Relaxed structures: R-3m CaCN2(01-12) on Pca21 ZrO2(100)

4 cells of CaCN2(01-12) on 3 of ZrO2(100), with [2-1-10] along [011]; the film is strained by +0.1% and −2.2% in the plane and +2.3% along its normal. The learned potential PET-MAD placed the film on the substrate, for up to three pairs of terminations. DFT then relaxed up to 6 Å on each side of the interface, with the rest of the substrate held and the rest of the film rigid, and the same atoms of each slab alone.

The interface (28 C, 28 Ca, 56 N, 84 O and 42 Zr atoms), relaxed in r2SCAN+rVV10:
238
Lattice="5.0641 5.0854 0 -10.1283 5.0854 0 0 0 51.2" pbc="T T F"
O -5.038 3.837 6.532
O 0.026 3.836 6.532
O -5.038 8.922 6.532
O -7.619 6.23 6.714
O -2.555 6.23 6.714
O 2.509 6.23 6.714
Zr -3.848 2.555 7.482
Zr 1.216 2.555 7.482
Zr -3.848 7.64 7.482
Zr -6.298 5.036 7.637
Zr -1.233 5.036 7.637
Zr 3.831 5.036 7.637
O -2.325 3.485 8.336
O 2.74 3.485 8.336
O -2.325 8.57 8.336
O 0.097 1.267 8.593
O -4.967 6.352 8.593
O 0.097 6.352 8.593
O -4.953 3.8 9.13
O 0.111 3.8 9.13
O -4.953 8.885 9.13
O -7.363 5.948 9.459
O -2.299 5.948 9.459
O 2.765 5.948 9.459
Zr -1.213 2.543 10.078
Zr -6.277 7.628 10.078
Zr -1.213 7.629 10.078
Zr -8.939 5.065 10.366
Zr -3.875 5.065 10.366
Zr 1.19 5.065 10.366
O -2.859 3.311 10.961
O 2.206 3.311 10.961
O -2.859 8.397 10.961
O -0.178 1.264 11.38
O -5.242 6.349 11.38
O -0.178 6.349 11.38
O -5.248 3.803 11.701
O -0.184 3.803 11.701
O -5.248 8.888 11.701
O -7.954 5.795 12.172
O -2.889 5.795 12.172
O 2.175 5.795 12.172
Zr -3.885 2.551 12.708
Zr 1.179 2.551 12.708
Zr -3.885 7.636 12.708
Zr -6.244 5.094 13.033
Zr -1.179 5.094 13.033
Zr 3.885 5.094 13.033
O -2.175 3.252 13.569
O 2.889 3.252 13.569
O -2.175 8.337 13.569
O 0.195 1.272 14.096
O -4.869 6.357 14.096
O 0.195 6.357 14.096
O -4.869 3.814 14.281
O 0.195 3.814 14.281
O -4.869 8.9 14.281
O -7.239 5.795 14.808
O -2.175 5.795 14.808
O 2.889 5.795 14.808
Zr -1.179 2.551 15.344
Zr -6.244 7.636 15.344
Zr -1.179 7.636 15.344
Zr -8.949 5.094 15.668
Zr -3.885 5.094 15.668
Zr 1.179 5.094 15.668
O -2.889 3.252 16.204
O 2.175 3.252 16.204
O -2.889 8.337 16.204
O -0.195 1.272 16.732
O -5.259 6.357 16.732
O -0.195 6.357 16.732
O -5.259 3.814 16.916
O -0.195 3.814 16.916
O -5.259 8.9 16.916
O -7.954 5.795 17.444
O -2.889 5.795 17.444
O 2.175 5.795 17.444
Zr -3.885 2.551 17.98
Zr 1.179 2.551 17.98
Zr -3.885 7.636 17.98
Zr -6.244 5.094 18.304
Zr -1.179 5.094 18.304
Zr 3.885 5.094 18.304
O -2.175 3.252 18.84
O 2.889 3.252 18.84
O -2.175 8.337 18.84
O 0.182 1.272 19.338
O -4.873 6.343 19.308
O 0.188 6.348 19.314
O -4.887 3.805 19.637
O 0.175 3.813 19.618
O -4.888 8.905 19.617
O -7.273 5.845 20.046
O -2.191 5.834 20.063
O 2.876 5.843 20.072
Zr -1.175 2.53 20.642
Zr -1.193 7.606 20.638
Zr -6.267 7.611 20.66
Zr -8.939 5.113 20.948
Zr -3.846 5.076 20.927
Zr 1.217 5.077 20.928
O -2.814 3.331 21.541
O -2.798 8.467 21.491
O 2.225 3.365 21.55
O -5.129 6.345 21.843
O -0.112 1.313 21.945
O -0.093 6.351 21.886
O -5.227 8.925 22.311
O -0.145 3.824 22.398
O -5.213 3.836 22.453
O -7.74 6.056 22.648
O 2.289 5.939 22.713
O -2.706 5.979 22.708
Zr -3.842 7.598 23.233
Zr -3.847 2.48 23.291
Zr 1.211 2.496 23.398
Zr -6.297 5.125 23.629
Zr -1.182 5.066 23.61
Zr 3.828 5.056 23.611
O -2.77 8.923 24.224
O 2.808 3.424 24.285
O -2.656 3.748 24.293
O -0.16 6.591 24.448
O -5.218 6.695 24.369
O 0.313 0.924 24.475
N 0.09 3.734 25.344
N 2.65 6.147 25.724
N -6.239 4.948 25.999
C 0.766 3.062 26.153
Ca -8.658 4.791 26.318
C 3.389 5.415 26.386
Ca -6.095 7.378 26.391
Ca -2.236 3.412 26.488
C -5.442 4.148 26.482
Ca 0.326 6.026 26.552
C -2.883 6.653 26.723
N -3.716 7.526 26.693
N -2.025 5.751 26.807
N 1.443 2.379 26.899
N -4.642 3.353 26.957
N 4.155 4.662 26.97
N -8.397 4.707 28.83
N -2.105 3.325 28.898
N 0.428 5.891 28.939
N -5.985 7.128 28.866
Ca 1.805 1.955 29.342
C -7.648 3.886 29.345
Ca -1.987 5.749 29.335
C -1.331 2.526 29.415
Ca -4.507 3.209 29.389
C 1.229 5.106 29.436
C -5.177 6.361 29.372
Ca -5.694 9.495 29.369
N -0.551 1.727 29.919
N 2.03 4.317 29.921
N -4.36 5.594 29.881
N -1.834 8.143 29.864
N -4.245 2.897 31.749
N -1.712 5.44 31.749
N -8.043 6.711 31.749
N -5.511 9.254 31.749
Ca -0.275 1.539 32.322
C -3.439 2.177 32.325
Ca 2.257 4.082 32.322
C -0.907 4.72 32.325
Ca -4.073 5.353 32.322
C -7.237 5.991 32.325
Ca -1.541 7.896 32.322
C -4.705 8.534 32.325
N -2.632 1.456 32.9
N -0.1 3.999 32.9
N -6.43 5.27 32.9
N -3.898 7.813 32.9
N -0.063 1.24 34.735
N 2.469 3.783 34.735
N -3.861 5.055 34.735
N -1.329 7.597 34.735
Ca 0.108 3.696 35.308
C -3.055 4.334 35.311
Ca -6.222 4.968 35.308
C -9.386 5.606 35.311
Ca 2.64 6.239 35.308
C -0.523 6.877 35.311
Ca -3.69 7.511 35.308
C -6.854 8.149 35.311
N -2.248 3.614 35.885
N -8.578 4.885 35.885
N 0.284 6.156 35.885
N -6.046 7.428 35.885
N 0.321 3.398 37.72
N -6.01 4.67 37.72
N 2.853 5.941 37.72
N -3.478 7.212 37.72
C 1.126 2.678 38.297
Ca -2.04 3.311 38.293
C -5.204 3.949 38.297
Ca -8.37 4.583 38.293
C 3.658 5.221 38.297
Ca 0.492 5.854 38.293
C -2.672 6.492 38.297
Ca -5.838 7.125 38.293
N 1.933 1.957 38.871
N -4.397 3.229 38.871
N 4.465 4.5 38.871
N -1.865 5.771 38.871
N -1.758 3.075 40.731
N -8.089 4.346 40.731
N 0.774 5.617 40.731
N -5.557 6.889 40.731
C -0.969 2.282 41.231
C 1.563 4.825 41.231
C -4.767 6.096 41.231
C -2.235 8.639 41.231
Ca -4.135 2.918 41.289
Ca -1.602 5.461 41.289
Ca -7.933 6.732 41.289
Ca -5.401 9.275 41.289
N -0.183 1.491 41.735
N 2.349 4.034 41.735
N -3.981 5.305 41.735
N -1.449 7.848 41.735
N -3.971 2.754 43.794
N -1.439 5.297 43.794
N -7.769 6.568 43.794
N -5.237 9.111 43.794
Ca -0.031 1.337 44.13
Ca 2.501 3.88 44.13
Ca -3.829 5.152 44.13
Ca -1.297 7.694 44.13
C -3.149 1.928 44.215
C -0.617 4.47 44.215
C -6.947 5.742 44.215
C -4.415 8.284 44.215
N 0.191 3.652 44.607
N -6.139 4.924 44.607
N 2.723 6.195 44.607
N -3.607 7.466 44.607

The strained slab of R-3m CaCN2(01-12) alone (28 C, 28 Ca and 56 N atoms), relaxed in r2SCAN+rVV10:
112
Lattice="5.0641 5.0854 0 -10.1283 5.0854 0 0 0 32" pbc="T T F"
N 0.056 3.722 6.756
N -6.275 4.994 6.756
N 2.588 6.265 6.756
N -3.743 7.537 6.757
C 0.865 2.9 7.144
C -5.466 4.171 7.144
C 3.397 5.443 7.144
C -2.933 6.714 7.144
Ca -2.253 3.489 7.2
Ca -8.584 4.76 7.2
Ca 0.279 6.031 7.2
Ca -6.052 7.303 7.2
N 1.687 2.065 7.544
N -4.643 3.336 7.544
N 4.219 4.607 7.544
N -2.111 5.878 7.544
N -2.118 3.352 9.59
N -8.448 4.623 9.591
N 0.414 5.895 9.59
N -5.916 7.166 9.591
Ca 1.83 1.923 10.032
Ca -4.5 3.194 10.032
Ca 4.362 4.465 10.032
Ca -1.968 5.737 10.032
C -1.331 2.555 10.09
C 1.201 5.098 10.09
C -5.13 6.369 10.09
C -2.597 8.912 10.09
N -0.542 1.756 10.585
N 1.99 4.299 10.585
N -4.34 5.57 10.585
N -1.808 8.113 10.585
N -4.24 2.888 12.44
N -1.708 5.431 12.44
N -8.039 6.702 12.44
N -5.506 9.245 12.44
Ca -0.271 1.53 13.013
C -3.435 2.168 13.016
Ca 2.261 4.072 13.013
C -0.903 4.71 13.016
Ca -4.069 5.344 13.013
C -7.233 5.982 13.016
Ca -1.537 7.887 13.013
C -4.701 8.524 13.016
N -2.628 1.447 13.59
N -0.096 3.99 13.59
N -6.426 5.261 13.59
N -3.894 7.804 13.59
N -0.059 1.232 15.425
N 2.473 3.774 15.425
N -3.857 5.046 15.425
N -1.325 7.588 15.425
Ca 0.112 3.688 15.998
C -3.051 4.325 16.002
Ca -6.218 4.959 15.998
C -9.381 5.597 16.002
Ca 2.645 6.23 15.998
C -0.519 6.868 16.002
Ca -3.686 7.502 15.998
C -6.849 8.139 16.002
N -2.244 3.605 16.576
N -8.574 4.876 16.576
N 0.288 6.147 16.576
N -6.042 7.419 16.576
N 0.325 3.389 18.411
N -6.005 4.66 18.411
N 2.857 5.932 18.411
N -3.474 7.203 18.411
C 1.13 2.669 18.987
Ca -2.036 3.302 18.984
C -5.2 3.94 18.987
Ca -8.366 4.574 18.984
C 3.662 5.212 18.987
Ca 0.496 5.845 18.984
C -2.668 6.483 18.987
Ca -5.834 7.116 18.984
N 1.937 1.948 19.561
N -4.393 3.22 19.561
N 4.47 4.491 19.561
N -1.861 5.762 19.561
N -1.754 3.066 21.421
N -8.085 4.337 21.421
N 0.778 5.609 21.421
N -5.553 6.88 21.421
C -0.965 2.273 21.922
C 1.567 4.816 21.922
C -4.763 6.088 21.922
C -2.231 8.63 21.922
Ca -4.13 2.909 21.98
Ca -1.598 5.452 21.98
Ca -7.929 6.723 21.98
Ca -5.396 9.266 21.98
N -0.179 1.482 22.425
N 2.353 4.025 22.425
N -3.977 5.296 22.425
N -1.445 7.839 22.425
N -3.967 2.745 24.485
N -1.435 5.288 24.485
N -7.765 6.559 24.485
N -5.233 9.102 24.485
Ca -0.027 1.329 24.82
Ca 2.506 3.871 24.82
Ca -3.825 5.143 24.82
Ca -1.293 7.685 24.82
C -3.145 1.919 24.905
C -0.613 4.461 24.905
C -6.943 5.733 24.905
C -4.411 8.275 24.905
N 0.195 3.643 25.298
N -6.135 4.915 25.298
N 2.727 6.186 25.298
N -3.603 7.457 25.298
